Relaxed structures: P3121 GeO2(10-10) on I4/mcm Ba3SiO5(110)

2 cells of GeO2(10-10) on 1 of Ba3SiO5(110), with [1-213] along [1-11]; the film is strained by +4.1% and −0.5% in the plane and −0.5% along its normal. The learned potential PET-MAD placed the film on the substrate, for up to three pairs of terminations. DFT then relaxed up to 6 Å on each side of the interface, with the rest of the substrate held and the rest of the film rigid, and the same atoms of each slab alone.

The interface (24 Ba, 30 Ge, 100 O and 8 Si atoms), relaxed in r2SCAN+rVV10:
162
Lattice="7.6082 0 0 -0.6962 7.5763 0 0 0 53.76" pbc="T T F"
Ba 1.722 1.895 6.641
O 6.518 4.481 7.058
O 3.862 6.892 7.057
Si 3.742 0.054 8.226
O 3.803 1.718 8.187
O 7.258 2.069 8.181
Si -0.288 3.734 8.231
O 1.365 3.944 8.194
Ba 4.003 4.388 8.194
Ba 6.361 6.976 8.189
O 1.393 7.417 8.181
O 6.668 4.319 9.635
O 3.689 7.037 9.632
Ba 1.728 1.893 10.199
Ba 5.532 1.896 10.818
O 3.5 3.836 10.78
Ba 1.38 5.682 10.815
O 6.867 7.53 10.778
Ba 5.183 5.685 11.531
O 3.077 0.663 12.121
O 0.379 3.125 12.121
Si 3.804 0 13.435
O 5.416 0.307 13.435
Ba 0.471 0.517 13.435
Ba 2.984 3.271 13.435
O 5.648 3.481 13.435
Si -0.348 3.788 13.435
O -0.19 5.422 13.435
O 2.949 5.943 13.435
O 3.077 0.663 14.748
O 0.379 3.125 14.748
Ba 5.184 5.682 15.299
O 0 0 15.999
Ba 5.532 1.894 15.999
O 3.456 3.788 15.999
Ba 1.38 5.682 15.999
Ba 1.728 1.894 16.698
O 6.533 4.451 17.249
O 3.835 6.913 17.249
Si 3.804 0 18.563
O 3.963 1.633 18.563
O 7.101 2.155 18.563
Si -0.348 3.788 18.563
O 1.264 4.096 18.563
Ba 3.927 4.305 18.563
Ba 6.44 7.059 18.563
O 1.496 7.269 18.563
O 6.533 4.451 19.876
O 3.835 6.913 19.876
Ba 1.728 1.894 20.427
Ba 5.515 1.897 21.133
Ba 1.383 5.667 21.12
O 0.024 0.015 21.169
O 3.418 3.774 21.188
Ba 5.172 5.673 21.858
O 3.216 0.553 22.284
O 0.275 3.221 22.286
Ba 0.533 0.545 23.688
O 5.579 3.559 23.73
Si 7.218 3.783 23.683
Si 3.165 7.566 23.689
O 5.479 0.305 23.785
Ba 2.886 3.251 23.802
O -0.174 5.416 23.814
O 3.041 5.924 23.809
O 3.013 0.722 24.854
O 0.323 2.933 24.854
Ba 5.321 5.652 25.723
Ba 5.576 1.944 26.127
Ba 1.52 5.982 26.231
O 3.578 3.777 26.504
O 6.896 7.494 26.555
O 3.535 7.514 27.212
O 7.091 4.297 27.303
O 0.996 1.974 28.105
Ge 0.245 0.41 28.199
Ge 3.589 4.014 28.222
O 4.639 5.425 28.42
Ge 0.415 3.579 28.537
Ge 4.179 7.103 28.745
O 1.977 4.432 28.788
O 0.675 6.843 28.938
O 6.332 0.484 29.082
O 4.513 2.792 29.095
O 7.236 3.405 30.109
O 3.237 7.193 30.22
Ge 5.529 3.314 30.458
Ge 1.511 7.156 30.461
O 1.603 1.168 30.867
O 4.968 4.898 30.931
O 5.201 2.189 31.746
O 1.092 5.997 31.695
O 2.427 3.55 32.148
O 5.904 7.329 32.168
Ge 1.715 1.985 32.398
Ge 5.169 5.771 32.409
Ge 6.249 1.331 32.843
Ge 2.096 5.119 32.843
O 0.142 2.173 33.118
O 3.598 5.961 33.118
O 2.734 0.962 33.385
O 6.19 4.751 33.385
O 5.451 1.223 34.391
O 1.299 5.011 34.391
Ge 3.746 1.397 34.733
Ge -0.406 5.185 34.733
O 3.357 3.066 35.087
O 6.812 6.854 35.087
O 3.417 0.313 36.053
O 6.872 4.101 36.053
O 0.692 1.666 36.366
O 4.148 5.454 36.366
Ge -0.007 0.09 36.631
Ge 3.449 3.878 36.631
Ge 0.368 3.225 37.089
Ge 3.824 7.013 37.089
O 6.022 0.279 37.363
O 1.87 4.067 37.363
O 4.462 2.857 37.631
O 0.309 6.645 37.631
O 7.179 3.117 38.637
O 3.027 6.905 38.637
Ge 5.474 3.291 38.979
Ge 1.322 7.079 38.979
O 1.628 1.172 39.333
O 5.085 4.96 39.333
O 5.144 2.207 40.299
O 0.992 5.995 40.299
O 2.42 3.56 40.611
O 5.876 7.348 40.611
Ge 1.721 1.984 40.877
Ge 5.177 5.772 40.877
Ge 6.249 1.331 41.334
Ge 2.096 5.119 41.334
O 0.142 2.173 41.609
O 3.598 5.961 41.609
O 2.734 0.962 41.876
O 6.19 4.751 41.876
O 5.437 1.22 42.875
O 1.285 5.008 42.875
Ge 3.752 1.496 43.194
Ge -0.401 5.284 43.194
O 3.429 3.218 43.353
O 6.885 7.006 43.353
O 3.451 0.628 44.66
O 0.718 1.893 44.703
O 6.907 4.416 44.66
O 4.174 5.681 44.703
Ge 0.095 0.27 44.869
Ge 3.551 4.059 44.869
O 6.199 0.417 45.742
O 2.047 4.205 45.742
O 4.701 3.155 45.868
O 0.548 6.944 45.868
Ge 2.683 0.302 46.197
Ge 1.139 2.792 46.177
Ge 6.139 4.09 46.197
Ge 4.595 6.58 46.177
O 2.191 1.724 47.093
O -0.269 3.216 47.106
O 5.647 5.512 47.093
O 3.187 7.004 47.106

The strained slab of P3121 GeO2(10-10) alone (30 Ge and 60 O atoms), relaxed in r2SCAN+rVV10:
90
Lattice="7.6082 0 0 -0.6962 7.5763 0 0 0 33.6" pbc="T T F"
O 0.135 1.42 7.108
O 3.566 5.193 7.105
O 5.435 0.154 7.925
Ge -0.086 2.917 8.009
O 1.254 3.97 7.997
Ge 3.38 6.702 7.997
O 2.616 0.015 8.139
O 6.051 3.792 8.136
Ge 7.073 0.397 8.413
Ge 2.911 4.189 8.43
O 3.746 2.813 8.994
O -0.392 6.603 8.983
O 6.968 1.907 9.474
O 2.839 5.711 9.48
Ge 5.337 3.176 9.748
Ge 1.195 6.969 9.745
O 1.746 1.08 10.267
O 5.209 4.864 10.27
O 0.975 6.05 11.248
O 5.121 2.261 11.254
O 2.311 3.545 11.451
O 5.767 7.333 11.451
Ge 1.708 1.927 11.775
Ge 5.164 5.715 11.775
Ge 6.235 1.311 12.235
Ge 2.083 5.099 12.235
O 0.129 2.152 12.51
O 3.585 5.94 12.51
O 2.72 0.942 12.777
O 6.176 4.73 12.777
O 5.438 1.202 13.783
O 1.286 4.99 13.783
Ge 3.733 1.377 14.126
Ge -0.419 5.165 14.126
O 3.343 3.045 14.48
O 6.799 6.833 14.48
O 3.403 0.293 15.446
O 6.859 4.081 15.446
O 0.679 1.645 15.758
O 4.135 5.433 15.758
Ge 7.588 0.07 16.023
Ge 3.436 3.858 16.023
Ge 0.355 3.205 16.481
Ge 3.811 6.993 16.481
O 6.009 0.258 16.756
O 1.857 4.046 16.756
O 4.448 2.836 17.023
O 0.296 6.624 17.023
O 7.166 3.096 18.029
O 3.014 6.885 18.029
Ge 5.461 3.271 18.371
Ge 1.309 7.059 18.371
O 1.615 1.151 18.726
O 5.071 4.939 18.726
O 5.131 2.187 19.691
O 0.979 5.975 19.691
O 2.407 3.539 20.004
O 5.863 7.327 20.004
Ge 1.708 1.964 20.269
Ge 5.164 5.752 20.269
Ge 6.235 1.311 20.727
Ge 2.083 5.099 20.727
O 0.129 2.152 21.001
O 3.585 5.94 21.001
O 2.72 0.942 21.269
O 6.176 4.73 21.269
O 5.424 1.199 22.267
O 1.272 4.988 22.267
Ge 3.738 1.475 22.586
Ge -0.414 5.263 22.586
O 3.416 3.197 22.745
O 6.872 6.985 22.745
O 3.437 0.607 24.052
O 0.705 1.873 24.096
O 6.893 4.396 24.052
O 4.161 5.661 24.096
Ge 0.082 0.25 24.262
Ge 3.538 4.038 24.262
O 6.186 0.397 25.135
O 2.034 4.185 25.135
O 4.687 3.135 25.261
O 0.535 6.923 25.261
Ge 2.67 0.282 25.59
Ge 1.126 2.771 25.569
Ge 6.126 4.07 25.59
Ge 4.582 6.559 25.569
O 2.177 1.703 26.485
O -0.282 3.196 26.499
O 5.633 5.491 26.485
O 3.174 6.984 26.499

The interface (24 Ba, 30 Ge, 100 O and 8 Si atoms), relaxed in r2SCAN+rVV10:
162
Lattice="7.6082 0 0 -0.6962 7.5763 0 0 0 53.76" pbc="T T F"
O 0.164 0.167 6.869
O 3.296 3.608 6.868
Ba 5.532 1.893 7.028
Ba 1.382 5.68 7.029
Ba 1.726 1.891 7.559
O 6.818 4.181 7.862
O 3.543 7.176 7.861
Si 3.744 0.053 9.35
Ba 3.96 4.34 9.251
Ba 6.409 7.023 9.252
Si -0.29 3.731 9.35
O 3.945 1.676 9.464
O 7.125 2.106 9.463
O 1.308 4.08 9.461
O 1.449 7.285 9.465
O 6.48 4.493 10.523
O 3.884 6.863 10.521
Ba 1.728 1.894 11.244
O 0 0 11.906
Ba 5.532 1.894 11.906
O 3.456 3.788 11.906
Ba 1.38 5.682 11.906
Ba 5.184 5.682 12.606
O 3.077 0.663 13.156
O 0.379 3.125 13.156
Si 3.804 0 14.47
O 5.416 0.307 14.47
Ba 0.471 0.517 14.47
Ba 2.984 3.271 14.47
O 5.648 3.481 14.47
Si -0.348 3.788 14.47
O -0.19 5.422 14.47
O 2.949 5.943 14.47
O 3.077 0.663 15.784
O 0.379 3.125 15.784
Ba 5.184 5.682 16.334
O 0 0 17.034
Ba 5.532 1.894 17.034
O 3.456 3.788 17.034
Ba 1.38 5.682 17.034
Ba 1.728 1.894 17.734
O 6.533 4.451 18.284
O 3.835 6.913 18.284
Si 3.804 0 19.598
O 3.963 1.633 19.598
O 7.101 2.155 19.598
Si -0.348 3.788 19.598
O 1.264 4.096 19.598
Ba 3.927 4.305 19.598
Ba 6.44 7.059 19.598
O 1.496 7.269 19.598
O 6.533 4.451 20.911
O 3.835 6.913 20.911
Ba 1.74 1.892 21.51
O 0.033 0.067 22.164
Ba 5.531 1.925 22.173
O 3.476 3.674 22.151
Ba 1.35 5.67 22.182
Ba 5.196 5.687 22.785
O 0.501 3.135 23.616
O 2.852 0.781 23.868
O 3.008 5.847 24.312
O 5.387 0.245 24.54
O 5.633 3.576 24.575
O -0.261 5.535 24.579
Si 7.203 3.93 24.703
Si 3.138 7.402 24.723
Ba 0.374 0.633 24.827
Ba 3.03 3.315 24.873
O 0.175 3.355 26.191
Ba 5.26 5.866 26.45
O 2.738 7.426 26.366
O 7.458 0.263 27.318
O 3.499 4.202 27.263
O 4.708 1.728 27.838
O 0.619 5.557 27.802
Ge 0.067 3.911 27.864
Ge 3.793 0.278 28.032
Ge 4.395 3.344 28.425
O 6.022 4.082 28.475
Ge 0.142 7.122 28.495
O 1.035 2.848 28.827
O 4.208 6.708 28.826
O 2.336 0.359 28.952
O 3.647 3.299 30.023
O 6.897 6.9 30.021
Ge 1.91 3.348 30.264
Ge 5.182 7.095 30.262
O 5.44 1.168 30.62
O 1.352 4.968 30.608
O 1.437 2.24 31.52
O 4.802 5.982 31.549
O 6.267 3.557 31.896
O 2.115 7.343 31.915
Ge 5.543 1.994 32.154
Ge 1.393 5.779 32.151
Ge 2.465 1.332 32.599
Ge 5.921 5.12 32.599
O 3.966 2.174 32.873
O -0.186 5.962 32.873
O 6.558 0.963 33.141
O 2.406 4.751 33.141
O 1.667 1.224 34.147
O 5.123 5.012 34.147
Ge -0.037 1.398 34.489
Ge 3.419 5.186 34.489
O 7.181 3.067 34.843
O 3.029 6.855 34.843
O 7.241 0.314 35.809
O 3.089 4.102 35.809
O 4.516 1.667 36.122
O 0.364 5.455 36.122
Ge 3.817 0.091 36.387
Ge -0.335 3.879 36.387
Ge 4.193 3.226 36.845
Ge 0.04 7.014 36.845
O 2.239 0.279 37.119
O 5.694 4.068 37.119
O 0.678 2.857 37.387
O 4.134 6.646 37.387
O 3.396 3.118 38.393
O 6.851 6.906 38.393
Ge 1.691 3.292 38.735
Ge 5.147 7.08 38.735
O 5.453 1.173 39.089
O 1.301 4.961 39.089
O 1.361 2.208 40.055
O 4.817 5.996 40.055
O 6.244 3.561 40.367
O 2.092 7.349 40.367
Ge 5.545 1.985 40.633
Ge 1.393 5.773 40.633
Ge 2.465 1.332 41.09
Ge 5.921 5.12 41.09
O 3.966 2.174 41.365
O -0.186 5.962 41.365
O 6.558 0.963 41.632
O 2.406 4.751 41.632
O 1.653 1.221 42.631
O 5.109 5.009 42.631
Ge -0.032 1.496 42.949
Ge 3.424 5.285 42.949
O 7.253 3.218 43.109
O 3.101 7.007 43.109
O 7.275 0.629 44.416
O 3.123 4.417 44.416
O 4.543 1.894 44.459
O 0.39 5.682 44.459
Ge 3.92 0.271 44.625
Ge -0.233 4.059 44.625
O 2.415 0.418 45.498
O 5.871 4.206 45.498
O 0.917 3.156 45.624
O 4.373 6.944 45.624
Ge 4.963 2.792 45.933
Ge 0.811 6.581 45.933
Ge 6.507 0.303 45.953
Ge 2.355 4.091 45.953
O 6.015 1.724 46.849
O 1.863 5.513 46.849
O 3.555 3.217 46.862
O -0.597 7.005 46.862

The interface (24 Ba, 30 Ge, 100 O and 8 Si atoms), relaxed in r2SCAN+rVV10:
162
Lattice="7.6082 0 0 -0.6962 7.5763 0 0 0 56" pbc="T T F"
O -0.023 0.604 7.33
Ba 5.591 1.743 7.508
Ba 1.767 1.782 7.937
O 6.285 4.064 8.524
O 3.814 7.181 8.479
Ba 6.555 6.837 9.595
O 1.196 3.895 9.652
Si 7.189 3.6 9.801
Ba 3.792 4.44 9.849
Si 3.809 0.111 9.852
O 3.932 1.762 9.905
O 1.499 7.402 9.902
O 7.095 1.96 9.954
O 6.564 4.377 11.11
O 3.868 6.948 11.102
Ba 1.687 1.885 11.698
Ba 5.557 1.844 12.33
O 3.416 3.888 12.312
Ba 1.328 5.705 12.418
O 6.917 7.499 12.398
Ba 5.184 5.682 13.088
O 3.077 0.663 13.639
O 0.379 3.125 13.639
Si 3.804 0 14.952
O 5.416 0.307 14.952
Ba 0.471 0.517 14.952
Ba 2.984 3.271 14.952
O 5.648 3.481 14.952
Si -0.348 3.788 14.952
O -0.19 5.422 14.952
O 2.949 5.943 14.952
O 3.077 0.663 16.266
O 0.379 3.125 16.266
Ba 5.184 5.682 16.816
O 0 0 17.516
Ba 5.532 1.894 17.516
O 3.456 3.788 17.516
Ba 1.38 5.682 17.516
Ba 1.728 1.894 18.216
O 6.533 4.451 18.766
O 3.835 6.913 18.766
Si 3.804 0 20.08
O 3.963 1.633 20.08
O 7.101 2.155 20.08
Si -0.348 3.788 20.08
O 1.264 4.096 20.08
Ba 3.927 4.305 20.08
Ba 6.44 7.059 20.08
O 1.496 7.269 20.08
O 6.533 4.451 21.393
O 3.835 6.913 21.393
Ba 1.728 1.894 21.944
Ba 5.518 1.901 22.583
O 7.587 0.088 22.727
O 3.481 3.691 22.69
Ba 1.397 5.653 22.686
Ba 5.182 5.655 23.366
O 3.144 0.487 23.828
O 0.28 3.309 23.784
Ba 0.311 0.727 25.227
Si -0.295 3.921 25.2
O 3.022 5.728 25.207
Si 3.047 7.388 25.204
O 5.343 0.159 25.346
O 5.706 3.601 25.304
O -0.247 5.585 25.305
Ba 3.17 2.96 25.357
O 0.666 3.284 26.334
O 2.764 0.364 26.379
Ba 5.162 5.622 27.186
Ba 1.493 5.581 27.461
O 3.352 3.729 28.049
O 7.167 4.739 28.809
O 3.531 6.967 28.942
O 1.664 0.712 29.535
Ge 3.571 3.656 29.728
Ge 3.422 0.469 29.917
O 4.84 4.802 30.099
O 4.028 2.06 30.444
Ge 6.557 4.726 30.368
O 6.678 0.792 30.553
O 2.192 4.338 30.675
Ge 0.726 0.133 30.878
O -0.281 6.06 31.28
O 2.14 7.216 31.527
O 6.693 3.57 31.735
Ge 6.464 1.884 31.881
Ge 2.43 5.499 31.959
O 0.625 1.302 32.406
O 4.092 5.27 32.465
O 5.506 1.341 33.223
O 1.423 5.086 33.344
O 2.96 2.432 33.685
O 6.39 6.296 33.825
Ge 1.48 1.577 33.964
Ge 4.921 5.381 33.96
Ge 4.555 2.247 34.392
Ge 0.403 6.035 34.392
O 1.8 0.031 34.667
O 5.256 3.819 34.667
O 0.358 2.501 34.934
O 3.814 6.289 34.934
O 4.52 1.443 35.94
O 0.368 5.231 35.94
Ge 0.698 3.549 36.282
Ge 4.154 7.337 36.282
O 2.395 3.313 36.637
O 5.851 7.101 36.637
O 7.257 3.121 37.602
O 3.104 6.909 37.602
O 1.245 0.532 37.915
O 4.701 4.32 37.915
Ge 3.196 3.48 38.18
Ge 6.652 7.268 38.18
Ge 2.827 0.352 38.638
Ge 6.283 4.141 38.638
O 3.528 1.925 38.912
O 6.984 5.713 38.912
O 6.238 0.607 39.18
O 2.086 4.395 39.18
O 6.248 3.337 40.186
O 2.096 7.125 40.186
Ge 6.578 1.655 40.528
Ge 2.426 5.443 40.528
O 0.667 1.419 40.882
O 4.123 5.207 40.882
O 5.529 1.227 41.848
O 1.377 5.015 41.848
O 2.973 2.426 42.16
O 6.429 6.214 42.16
Ge 1.468 1.586 42.426
Ge 4.924 5.374 42.426
Ge 4.555 2.247 42.883
Ge 0.403 6.035 42.883
O 1.8 0.031 43.158
O 5.256 3.819 43.158
O 0.358 2.501 43.425
O 3.814 6.289 43.425
O 4.519 1.428 44.424
O 0.367 5.216 44.424
Ge 0.796 3.563 44.743
Ge 4.251 7.351 44.743
O 2.54 3.4 44.902
O 5.996 7.188 44.902
O -0.041 3.184 46.209
O 3.415 6.972 46.209
O 1.469 0.579 46.252
O 4.925 4.367 46.252
Ge 3.366 3.598 46.419
Ge 6.822 7.386 46.419
O 3.65 2.114 47.292
O -0.503 5.902 47.292
O 6.514 0.872 47.417
O 2.361 4.66 47.417
Ge 2.325 1.08 47.726
Ge 7.313 2.39 47.746
Ge 5.781 4.868 47.726
Ge 3.161 6.178 47.746
O 1.165 2.03 48.642
O 4.621 5.818 48.642
O 6.333 3.505 48.655
O 2.181 7.293 48.655
